Relaxed structures from a DFT study of a free-standing (001) film of 7 cation layers cut from rutile (P42/mnm) TiO2; bare

They can include metastable forms, forms that only their symmetry keeps from distorting, and reference structures, such as a clean host or a free molecule. Many lattices were held, and may come from another functional. Learned potentials proposed many of the starting structures, and made any amorphous part.

A film (14 O and 7 Ti atoms), relaxed in r2SCAN+rVV10:
21
Lattice="4.5839 0 0 0 4.5839 0 0 0 23" pbc="T T F"
O 1.289 1.293 7.02
O 3.244 3.248 6.999
Ti 4.559 4.563 7.31
Ti 2.281 2.285 8.256
O 3.647 0.886 8.546
O 0.882 3.651 8.546
O 1.368 1.373 9.977
O 3.166 3.17 9.992
Ti 0.092 0.096 10.103
O 3.677 0.887 11.5
Ti 2.423 2.427 11.5
O 0.883 3.681 11.5
Ti 0.093 0.097 12.897
O 1.369 1.373 13.022
O 3.166 3.17 13.008
O 3.648 0.887 14.454
O 0.883 3.652 14.454
Ti 2.282 2.286 14.744
Ti 4.56 4.564 15.69
O 1.289 1.294 15.98
O 3.245 3.249 16.001
